Relaxed surfaces of Pd3Pt4Zn (C2/m)

Miller indices refer to the conventional cell with roughly a = 18.9 Å, b = 2.8 Å, c = 4.8 Å, beta = 104.2°. A slab's termination, or an adsorbate's site, needn't be the most stable one. Unless it was free, the lattice is the bulk crystal's, which may come from another functional.

A (100) slab (Pd3Pt4Zn), relaxed in r2SCAN with the first 4 atoms held:
8
Lattice="2.7623 0 0 0 4.7312 0 0 0 21.1247" pbc="T T F"
Pt 0 3.194 5.915
Pt 1.381 0.794 5.996
Zn 0 0.12 8.154
Pd 1.381 2.486 8.154
Pt 1.381 4.19 10.322
Pt 0 1.823 10.412
Pd 0 0.197 12.681
Pd 1.381 2.576 12.718

A (100) slab with O added as an adsorbate (OPd12Pt16Zn4), relaxed in r2SCAN with the first 16 atoms held:
33
Lattice="5.5246 4.7312 0 -5.5246 4.7312 0 0 0 21.1247" pbc="T T F"
Pt -2.762 3.194 5.915
Pt 0 3.194 5.915
Pt 2.762 3.194 5.915
Pt 0 7.925 5.915
Pt -4.143 5.526 5.996
Pt -1.381 5.526 5.996
Pt 1.381 5.526 5.996
Pt 4.143 5.526 5.996
Zn 0 0.12 8.154
Pd -1.381 2.486 8.154
Pd 1.381 2.486 8.154
Zn -2.762 4.851 8.154
Zn 0 4.851 8.154
Zn 2.762 4.851 8.154
Pd -1.381 7.217 8.154
Pd 1.381 7.217 8.154
Pt -4.142 4.22 10.309
Pt -1.385 4.192 10.319
Pt 1.385 4.192 10.319
Pt 4.142 4.22 10.309
Pt 0 6.556 10.389
Pt 0 1.831 10.452
Pt -2.742 6.579 10.45
Pt 2.742 6.579 10.45
Pd 0 0.275 12.716
Pd -1.39 2.609 12.722
Pd 1.39 2.609 12.722
Pd 0 4.929 12.667
Pd -2.748 4.955 12.686
Pd 2.748 4.955 12.686
Pd -1.414 7.301 12.757
Pd 1.414 7.301 12.757
O 0 8.13 13.878

A (100) slab with O added as an adsorbate (OPd12Pt16Zn4), relaxed in r2SCAN with the first 16 atoms held:
33
Lattice="5.5246 4.7312 0 -5.5246 4.7312 0 0 0 21.1247" pbc="T T F"
Pt -2.762 3.194 5.915
Pt 0 3.194 5.915
Pt 2.762 3.194 5.915
Pt 0 7.925 5.915
Pt -4.143 5.526 5.996
Pt -1.381 5.526 5.996
Pt 1.381 5.526 5.996
Pt 4.143 5.526 5.996
Zn 0 0.12 8.154
Pd -1.381 2.486 8.154
Pd 1.381 2.486 8.154
Zn -2.762 4.851 8.154
Zn 0 4.851 8.154
Zn 2.762 4.851 8.154
Pd -1.381 7.217 8.154
Pd 1.381 7.217 8.154
Pt -4.143 4.222 10.282
Pt -1.393 4.209 10.334
Pt 1.381 4.204 10.311
Pt 4.155 4.209 10.334
Pt -0.001 1.846 10.422
Pt -2.762 6.577 10.422
Pt 0.01 6.578 10.417
Pt 2.752 6.578 10.417
Pd -0.027 0.208 12.745
Pd -1.373 2.549 12.716
Pd 1.381 2.602 12.713
Pd -2.735 4.939 12.745
Pd 0 4.918 12.673
Pd 2.762 4.918 12.673
Pd -1.39 7.281 12.716
Pd 1.381 7.258 12.81
O -4.143 4.172 13.925

A (100) slab with CO added as an adsorbate (COPd12Pt16Zn4), relaxed in r2SCAN with the first 16 atoms held:
34
Lattice="5.5246 4.7312 0 -5.5246 4.7312 0 0 0 21.1247" pbc="T T F"
Pt -2.762 3.194 5.915
Pt 0 3.194 5.915
Pt 2.762 3.194 5.915
Pt 0 7.925 5.915
Pt -4.143 5.526 5.996
Pt -1.381 5.526 5.996
Pt 1.381 5.526 5.996
Pt 4.143 5.526 5.996
Zn 0 0.12 8.154
Pd -1.381 2.486 8.154
Pd 1.381 2.486 8.154
Zn -2.762 4.851 8.154
Zn 0 4.851 8.154
Zn 2.762 4.851 8.154
Pd -1.381 7.217 8.154
Pd 1.381 7.217 8.154
Pt -4.147 4.184 10.311
Pt -1.378 4.184 10.311
Pt 1.384 4.199 10.325
Pt 4.14 4.199 10.325
Pt 0.018 1.82 10.422
Pt -2.762 6.557 10.412
Pt -0.018 6.551 10.422
Pt 2.762 6.57 10.427
Pd 0.031 0.227 12.676
Pd -1.372 2.587 12.706
Pd -2.762 4.921 12.665
Pd -0.03 4.959 12.676
Pd 1.373 7.318 12.706
Pd 1.377 2.592 12.805
Pd 2.763 4.962 12.768
Pd -1.375 7.323 12.805
C 2.763 3.38 14.104
O 2.763 3.397 15.277

A (100) slab with CO added as an adsorbate (COPd12Pt16Zn4), relaxed in r2SCAN with the first 16 atoms held:
34
Lattice="5.5246 4.7312 0 -5.5246 4.7312 0 0 0 21.1247" pbc="T T F"
Pt -2.762 3.194 5.915
Pt 0 3.194 5.915
Pt 2.762 3.194 5.915
Pt 0 7.925 5.915
Pt -4.143 5.526 5.996
Pt -1.381 5.526 5.996
Pt 1.381 5.526 5.996
Pt 4.143 5.526 5.996
Zn 0 0.12 8.154
Pd -1.381 2.486 8.154
Pd 1.381 2.486 8.154
Zn -2.762 4.851 8.154
Zn 0 4.851 8.154
Zn 2.762 4.851 8.154
Pd -1.381 7.217 8.154
Pd 1.381 7.217 8.154
Pt -4.143 4.217 10.311
Pt -1.385 4.202 10.328
Pt 1.381 4.2 10.314
Pt 4.148 4.202 10.328
Pt -0.004 1.845 10.418
Pt -2.758 6.576 10.418
Pt 0.012 6.565 10.414
Pt 2.751 6.565 10.414
Pd -1.363 2.541 12.703
Pd 1.381 2.6 12.71
Pd -0.009 4.922 12.673
Pd 2.771 4.922 12.673
Pd -1.399 7.273 12.703
Pd 0.006 0.185 12.771
Pd -2.769 4.917 12.77
Pd 1.381 7.279 12.815
C -4.144 4.121 14.107
O -4.143 4.183 15.279

A (100) slab with CO added as an adsorbate (COPd12Pt16Zn4), relaxed in r2SCAN with the first 16 atoms held:
34
Lattice="5.5246 4.7312 0 -5.5246 4.7312 0 0 0 21.1247" pbc="T T F"
Pd 0 0.175 5.928
Pd -1.381 2.552 5.896
Pd 1.381 2.552 5.896
Pd -2.762 4.906 5.928
Pd 0 4.906 5.928
Pd 2.762 4.906 5.928
Pd -1.381 7.283 5.896
Pd 1.381 7.283 5.896
Pt 0 1.798 8.207
Pt -2.762 6.529 8.207
Pt 0 6.529 8.207
Pt 2.762 6.529 8.207
Pt -4.143 4.166 8.277
Pt -1.381 4.166 8.277
Pt 1.381 4.166 8.277
Pt 4.143 4.166 8.277
Zn 0 0.109 10.441
Zn -2.766 4.835 10.439
Zn 0 4.849 10.448
Zn 2.766 4.835 10.439
Pd -1.39 7.189 10.437
Pd 1.39 7.189 10.437
Pd -1.344 2.523 10.5
Pd 1.344 2.523 10.499
Pt -4.13 5.434 12.588
Pt 4.13 5.434 12.588
Pt -1.394 5.459 12.595
Pt 1.394 5.459 12.595
Pt -2.808 3.114 12.692
Pt 2.808 3.114 12.692
Pt 0 7.841 12.679
Pt 0 3.072 12.886
C 0.001 3.295 14.714
O 0.001 3.405 15.85

A (100) slab (Pd3Pt4Zn), relaxed in RPBE with the first 4 atoms held:
8
Lattice="2.8056 0 0 0 4.8047 0 0 0 21.2356" pbc="T T F"
Pd 0 0.168 5.895
Pd 1.403 2.58 5.926
Pt 1.403 0.927 8.243
Pt 0 3.329 8.306
Pd 0 0.231 10.53
Zn 1.403 2.64 10.537
Pt 0 1.946 12.741
Pt 1.403 4.315 12.813

A (100) slab with CO added as an adsorbate (COPd6Pt8Zn2), relaxed in RPBE with the first 8 atoms held:
18
Lattice="2.8056 4.8047 0 -2.8056 4.8047 0 0 0 21.2356" pbc="T T F"
Pt -1.403 4.313 5.91
Pt 1.403 4.313 5.91
Pt 0 1.942 5.987
Pt 0 6.747 5.987
Pd 0 0.222 8.191
Zn -1.403 2.625 8.191
Zn 1.403 2.625 8.191
Pd 0 5.027 8.191
Pt 0.008 3.277 10.402
Pt -0.005 8.082 10.402
Pt 1.404 5.678 10.488
Pt -1.402 5.676 10.562
Pd -1.4 2.502 12.775
Pd 0 0.093 12.933
Pd 1.405 2.509 12.891
Pd 0.004 4.897 12.932
C 1.407 4.09 14.267
O 1.405 4.087 15.451

A (100) slab with CO added as an adsorbate (COPd6Pt8Zn2), relaxed in RPBE with the first 8 atoms held:
18
Lattice="2.8056 4.8047 0 -2.8056 4.8047 0 0 0 21.2356" pbc="T T F"
Pt -1.403 4.313 5.91
Pt 1.403 4.313 5.91
Pt 0 1.942 5.987
Pt 0 6.747 5.987
Pd 0 0.222 8.191
Zn -1.403 2.625 8.191
Zn 1.403 2.625 8.191
Pd 0 5.027 8.191
Pt -0.001 3.229 10.398
Pt -0.001 8.042 10.414
Pt -1.391 5.638 10.514
Pt 1.389 5.638 10.513
Pd -0.001 0.11 12.806
Pd -1.395 2.524 12.889
Pd 1.393 2.524 12.89
Pd -0.001 4.921 12.93
C -0.001 3.331 14.251
O -0.002 3.27 15.434

A (100) slab with CO added as an adsorbate (COPd6Pt8Zn2), relaxed in RPBE with the first 8 atoms held:
18
Lattice="2.8056 4.8047 0 -2.8056 4.8047 0 0 0 21.2356" pbc="T T F"
Pt -1.403 4.313 5.91
Pt 1.403 4.313 5.91
Pt 0 1.942 5.987
Pt 0 6.747 5.987
Pd 0 0.222 8.191
Zn -1.403 2.625 8.191
Zn 1.403 2.625 8.191
Pd 0 5.027 8.191
Pt -0.001 3.251 10.375
Pt -0.001 8.037 10.407
Pt -1.427 5.645 10.539
Pt 1.425 5.646 10.535
Pd -1.396 2.517 12.795
Pd 1.402 2.519 12.797
Pd 0.003 4.907 12.822
Pd 0.004 0.114 12.965
C -0.022 9.348 14.795
O -0.03 9.203 15.941
